Relaxed crystal structures

PdGe (Cmcm), relaxed in r2SCAN:
{"group": "Cmcm", "cell": {"a": 3.171, "b": 10.466, "c": 3.883}, "sites": [["Ge", "4c", 0, 0.1558, 0.25], ["Pd", "4c", 0, 0.4033, 0.25]]}

NiSn (Cmcm), relaxed in r2SCAN:
{"group": "Cmcm", "cell": {"a": 3.395, "b": 9.529, "c": 3.994}, "sites": [["Ni", "4c", 0, 0.08, 0.25], ["Sn", "4c", 0, 0.3581, 0.25]]}

LiPt (Cmcm), relaxed in r2SCAN:
{"group": "Cmcm", "cell": {"a": 2.688, "b": 9.536, "c": 4.688}, "sites": [["Pt", "4c", 0, 0.0582, 0.25], ["Li", "4c", 0, 0.327, 0.25]]}

IrIn (Cmcm), relaxed in r2SCAN:
{"group": "Cmcm", "cell": {"a": 3.107, "b": 10.257, "c": 4.42}, "sites": [["Ir", "4c", 0, 0.0802, 0.25], ["In", "4c", 0, 0.3483, 0.25]]}

ScCu (Cmcm), relaxed in r2SCAN:
{"group": "Cmcm", "cell": {"a": 3.27, "b": 9.97, "c": 4.299}, "sites": [["Cu", "4c", 0, 0.075, 0.25], ["Sc", "4c", 0, 0.3583, 0.25]]}

CaB (Cmcm), relaxed in r2SCAN:
{"group": "Cmcm", "cell": {"a": 3.717, "b": 13.703, "c": 3.182}, "sites": [["B", "4c", 0, 0.0133, 0.25], ["Ca", "4c", 0, 0.3747, 0.25]]}

CeB (Cmcm), relaxed in r2SCAN:
{"group": "Cmcm", "cell": {"a": 3.655, "b": 14.184, "c": 3.119}, "sites": [["B", "4c", 0, 0.0209, 0.25], ["Ce", "4c", 0, 0.3789, 0.25]]}

CeB (Cmcm), no spin, relaxed in r2SCAN:
{"group": "Cmcm", "cell": {"a": 3.533, "b": 13.983, "c": 3.127}, "sites": [["B", "4c", 0, 0.0231, 0.25], ["Ce", "4c", 0, 0.3804, 0.25]]}

LuB (Cmcm), relaxed in r2SCAN:
{"group": "Cmcm", "cell": {"a": 3.438, "b": 12.217, "c": 3.152}, "sites": [["B", "4c", 0, 0.0262, 0.25], ["Lu", "4c", 0, 0.3724, 0.25]]}

AlB (Cmcm), relaxed in r2SCAN:
{"group": "Cmcm", "cell": {"a": 3.371, "b": 7.823, "c": 3.007}, "sites": [["B", "4c", 0, 0.0627, 0.25], ["Al", "4c", 0, 0.3518, 0.25]]}

CuSi (Cmcm), relaxed in r2SCAN:
{"group": "Cmcm", "cell": {"a": 3.755, "b": 7.913, "c": 3.708}, "sites": [["Si", "4c", 0, 0.1008, 0.25], ["Cu", "4c", 0, 0.3946, 0.25]]}
